Relaxed point defects in Zr6ON (R32)

Each is one defect in a periodic cell, named by the atoms that it adds and removes. Nearby atoms may have rearranged, and its site needn't be the most stable one. Unless it was free, the lattice is the bulk crystal's, which may come from another functional.

One interstitial S atom (N8O8SZr48), relaxed in r2SCAN with the lattice free:
65
Lattice="-5.6758 -9.8308 0 -5.6758 9.8308 0 0 -26.2154 -10.5151" pbc="T T T"
Zr -6.58 -31.152 -10.511
Zr -3.828 -29.481 -10.511
Zr -6.651 -27.933 -10.511
Zr -6.644 -24.558 -10.512
Zr -3.83 -23.003 -10.512
Zr -6.584 -21.344 -10.512
O -2.854 -27.891 -9.214
O -5.686 -22.968 -9.206
O -0.014 -22.96 -9.214
O -2.839 -18.054 -9.214
S -5.686 -16.415 -9.192
Zr -4.71 -24.55 -7.873
Zr -7.544 -23.023 -7.873
Zr -4.804 -21.332 -7.873
Zr -7.526 -19.672 -7.862
Zr -1.84 -19.635 -7.876
Zr -10.398 -18.135 -7.876
Zr -1.945 -16.379 -7.862
Zr -7.587 -13.192 -7.862
Zr -4.82 -11.474 -7.876
Zr -4.658 -18.17 -7.796
Zr -7.72 -16.427 -7.796
Zr -4.68 -14.647 -7.796
N -5.675 -19.727 -6.564
N -8.56 -14.767 -6.564
N -2.822 -14.749 -6.564
N -5.686 -9.861 -6.571
Zr -6.544 -18.061 -5.262
Zr -3.831 -16.334 -5.262
Zr -6.683 -14.849 -5.262
Zr -6.673 -11.43 -5.266
Zr -3.833 -9.931 -5.266
Zr -6.552 -8.221 -5.266
Zr -9.391 -13.147 -5.235
Zr -3.689 -13.116 -5.232
Zr -0.987 -11.426 -5.235
Zr -9.503 -9.962 -5.232
Zr -3.865 -6.504 -5.232
Zr -6.68 -5.008 -5.235
N -5.686 -16.415 -3.938
N -8.505 -11.506 -3.924
N -2.852 -11.479 -3.924
N -5.701 -6.597 -3.924
Zr -4.821 -14.795 -2.651
Zr -10.392 -8.142 -2.651
Zr -1.845 -6.645 -2.651
Zr -7.568 -13.095 -2.65
Zr -4.685 -11.551 -2.62
Zr -7.651 -9.882 -2.62
Zr -1.944 -9.873 -2.65
Zr -4.722 -8.148 -2.62
Zr -7.546 -6.613 -2.65
Zr -4.823 -4.966 -2.624
Zr -7.555 -3.225 -2.624
Zr -4.68 -1.729 -2.624
O -5.686 -3.307 -1.305
O -8.494 1.621 -1.319
O -2.874 1.628 -1.319
O -5.69 6.491 -1.319
Zr -6.661 -8.106 -0.093
Zr -1.043 -1.752 -0.093
Zr -9.355 -0.063 -0.093
Zr -3.775 -0.011 -0.007
Zr -9.463 3.221 -0.007
Zr -3.82 6.531 -0.007
